Relaxed crystal structures

Sc2Zr3Ge5 (Cmcm), relaxed in r2SCAN:
{"group": "Cmcm", "cell": {"a": 19.547, "b": 10.093, "c": 3.834}, "sites": [["Zr", "4c", 0, 0.1362, 0.25], ["Sc", "8g", 0.1998, 0.1368, 0.25], ["Zr", "8g", 0.4013, 0.1365, 0.25], ["Ge", "4c", 0, 0.4079, 0.25], ["Ge", "8g", 0.2001, 0.4083, 0.25], ["Ge", "8g", 0.3994, 0.4094, 0.25]]}

Lu2Y3Ge5 (Cmcm), relaxed in r2SCAN:
{"group": "Cmcm", "cell": {"a": 21.131, "b": 10.624, "c": 3.926}, "sites": [["Y", "4c", 0, 0.1383, 0.25], ["Lu", "8g", 0.2004, 0.1378, 0.25], ["Y", "8g", 0.3984, 0.1387, 0.25], ["Ge", "4c", 0, 0.4153, 0.25], ["Ge", "8g", 0.2027, 0.4123, 0.25], ["Ge", "8g", 0.3977, 0.4144, 0.25]]}

Y2Ru3Ge5 (P4/mnc), relaxed in r2SCAN:
{"group": "P4/mnc", "cell": {"a": 10.958, "c": 5.753}, "sites": [["Y", "8h", 0.0698, 0.2357, 0], ["Ru", "8h", 0.3765, 0.3573, 0], ["Ru", "4d", 0, 0.5, 0.25], ["Ge", "8g", 0.1753, 0.6753, 0.25], ["Ge", "4e", 0, 0, 0.2469], ["Ge", "8h", 0.1809, 0.4686, 0]]}

La2Th3Ge5 (R-3m), relaxed in r2SCAN:
{"group": "R-3m", "cell": {"a": 4.354, "c": 53.276}, "sites": [["Th", "3a", 0, 0, 0], ["Th", "6c", 0, 0, 0.1996], ["La", "6c", 0, 0, 0.4006], ["Ge", "3b", 0, 0, 0.5], ["Ge", "6c", 0, 0, 0.102], ["Ge", "6c", 0, 0, 0.3013]]}

Hf2Zr3Ge5 (R-3m), relaxed in r2SCAN:
{"group": "R-3m", "cell": {"a": 3.855, "c": 47.15}, "sites": [["Zr", "3a", 0, 0, 0], ["Zr", "6c", 0, 0, 0.2003], ["Hf", "6c", 0, 0, 0.3998], ["Ge", "3b", 0, 0, 0.5], ["Ge", "6c", 0, 0, 0.0994], ["Ge", "6c", 0, 0, 0.2997]]}

Hf2Zr3Ge5 (R-3m), relaxed in PBEsol:
{"group": "R-3m", "cell": {"a": 3.816, "c": 46.673}, "sites": [["Zr", "3a", 0, 0, 0], ["Zr", "6c", 0, 0, 0.2003], ["Hf", "6c", 0, 0, 0.3999], ["Ge", "3b", 0, 0, 0.5], ["Ge", "6c", 0, 0, 0.0995], ["Ge", "6c", 0, 0, 0.2997]]}

Hf2Zr3Ge5 (I4/mmm), relaxed in r2SCAN:
{"group": "I4/mmm", "cell": {"a": 3.853, "c": 27.258}, "sites": [["Zr", "2a", 0, 0, 0], ["Hf", "4e", 0, 0, 0.2001], ["Zr", "4e", 0, 0, 0.3995], ["Ge", "2b", 0, 0, 0.5], ["Ge", "4e", 0, 0, 0.1006], ["Ge", "4e", 0, 0, 0.2994]]}

Hf2Zr3Ge5 (Pnma), relaxed in r2SCAN:
{"group": "Pnma", "cell": {"a": 7.048, "b": 19.574, "c": 5.376}, "sites": [["Zr", "4c", 0.1777, 0.25, 0.1331], ["Hf", "8d", 0.1775, 0.0497, 0.1328], ["Zr", "8d", 0.1775, 0.6494, 0.1326], ["Ge", "4c", 0.0474, 0.25, 0.6533], ["Ge", "8d", 0.0483, 0.0492, 0.6564], ["Ge", "8d", 0.0476, 0.6492, 0.654]]}

Hf2Zr3Ge5 (Cmcm), relaxed in r2SCAN:
{"group": "Cmcm", "cell": {"a": 18.987, "b": 10.093, "c": 3.862}, "sites": [["Zr", "4c", 0, 0.142, 0.25], ["Hf", "8g", 0.2002, 0.1423, 0.25], ["Zr", "8g", 0.399, 0.1426, 0.25], ["Ge", "4c", 0, 0.4122, 0.25], ["Ge", "8g", 0.2011, 0.4107, 0.25], ["Ge", "8g", 0.3991, 0.4117, 0.25]]}
